Relaxed structures: P6/mmm ScB2(11-20) on Fm-3m MgS(100)

2 cells of ScB2(11-20) on 3 of MgS(100), with [0001] along [011]; the film is strained by +3.8% and +0.9% in the plane and −0.4% along its normal. The learned potential PET-MAD placed the film on the substrate, for up to three pairs of terminations. DFT then relaxed up to 6 Å on each side of the interface, with the rest of the substrate held and the rest of the film rigid, and the same atoms of each slab alone.

The interface (32 B, 21 Mg, 21 S and 16 Sc atoms), relaxed in r2SCAN+rVV10:
90
Lattice="3.6629 0 0 0 10.9889 0 0 0 43.2" pbc="T T F"
S 1.83 1.828 7.083
S 1.83 5.491 7.083
S 1.83 9.153 7.083
Mg 3.66 -0.001 7.266
Mg 3.66 3.662 7.266
Mg 3.66 7.325 7.266
Mg 1.831 1.831 9.694
Mg 1.831 5.494 9.694
Mg 1.831 9.156 9.694
S 3.662 3.66 9.774
S 3.662 7.323 9.774
S 3.662 10.986 9.774
Mg 0 0 12.338
S 1.831 1.831 12.338
Mg 0 3.663 12.338
S 1.831 5.494 12.338
Mg 0 7.326 12.338
S 1.831 9.157 12.338
S 0 0 14.928
Mg 1.831 1.831 14.928
S 0 3.663 14.928
Mg 1.831 5.494 14.928
S 0 7.326 14.928
Mg 1.831 9.157 14.928
Mg 0 0 17.518
S 1.831 1.831 17.518
Mg 0 3.663 17.518
S 1.831 5.494 17.518
Mg 0 7.326 17.518
S 1.831 9.157 17.518
S 0 7.328 19.997
Mg 1.832 1.833 20.127
Mg 1.832 5.471 20.1
Mg 1.832 9.184 20.1
S 0 3.672 20.186
S 0 10.982 20.187
Mg 0.001 7.328 22.403
S 1.832 1.835 22.702
S 1.832 5.627 22.728
S 1.832 9.03 22.731
Mg 0.001 3.792 22.941
Mg 0.001 10.868 22.943
Sc 1.832 7.332 25.085
Sc 1.832 1.839 25.168
B 0.001 3.745 25.439
B 0.001 10.922 25.441
B 0.001 5.373 25.492
B 0.001 9.296 25.494
B 0.001 0.938 26.837
B 0.001 2.741 26.837
B 0.001 6.452 26.8
B 0.001 8.215 26.799
Sc 1.832 4.568 26.873
Sc 1.832 10.1 26.873
B 0.001 0.013 28.415
Sc 1.832 1.84 28.386
B 0.001 3.666 28.415
B 0.001 5.504 28.398
Sc 1.832 7.334 28.358
B 0.001 9.164 28.398
Sc 1.832 4.59 29.94
Sc 1.832 10.078 29.941
B 0.001 0.928 29.961
B 0.001 2.751 29.961
B 0.001 6.431 29.952
B 0.001 8.236 29.952
B 0.001 0.008 31.511
Sc 1.832 1.839 31.511
B 0.001 3.671 31.511
B 0.001 5.502 31.511
Sc 1.832 7.334 31.511
B 0.001 9.165 31.511
B 0.002 0.921 33.054
B 0.001 2.756 33.055
Sc 1.833 4.589 33.064
B 0.002 6.416 33.054
B 0.001 8.251 33.055
Sc 1.833 10.083 33.064
Sc 1.833 1.84 34.577
B 0 3.7 34.634
B 0.002 5.469 34.637
Sc 1.833 7.334 34.577
B 0 9.195 34.634
B 0.002 10.963 34.637
B 0.003 1.034 35.979
B 0.001 2.644 35.981
B 0.003 6.528 35.979
B 0.001 8.139 35.981
Sc 1.835 4.585 36.19
Sc 1.835 10.079 36.19

The strained slab of P6/mmm ScB2(11-20) alone (32 B and 16 Sc atoms), relaxed in r2SCAN+rVV10:
48
Lattice="3.6629 0 0 0 10.9889 0 0 0 24" pbc="T T F"
Sc 1.831 1.838 6.47
Sc 1.831 7.332 6.47
B 3.662 3.772 6.719
B 3.662 5.399 6.719
B 3.662 9.267 6.719
B 3.662 10.893 6.719
B 3.662 0.947 8.085
B 3.662 2.729 8.085
Sc 1.831 4.585 8.122
B 3.662 6.442 8.085
B 3.662 8.223 8.085
Sc 1.831 10.08 8.122
B 3.662 0.006 9.673
Sc 1.831 1.838 9.659
B 3.662 3.67 9.674
B 3.662 5.5 9.673
Sc 1.831 7.332 9.659
B 3.662 9.164 9.674
B 3.662 0.928 11.221
B 3.662 2.748 11.221
Sc 1.831 4.585 11.201
B 3.662 6.423 11.221
B 3.662 8.243 11.221
Sc 1.831 10.08 11.201
B 3.662 0.007 12.777
Sc 1.83 1.838 12.777
B 3.662 3.67 12.777
B 3.662 5.501 12.777
Sc 1.83 7.333 12.777
B 3.662 9.164 12.777
B 0 0.92 14.32
B 3.662 2.755 14.321
Sc 1.831 4.588 14.329
B 0 6.415 14.32
B 3.662 8.249 14.321
Sc 1.831 10.082 14.329
Sc 1.831 1.839 15.843
Sc 1.831 7.333 15.843
B 3.661 3.699 15.9
B 0 5.468 15.902
B 3.661 9.194 15.9
B 0 10.962 15.902
B 0.001 1.033 17.244
B 3.662 2.643 17.247
B 0.001 6.527 17.244
B 3.662 8.138 17.247
Sc 1.833 4.583 17.456
Sc 1.833 10.078 17.456
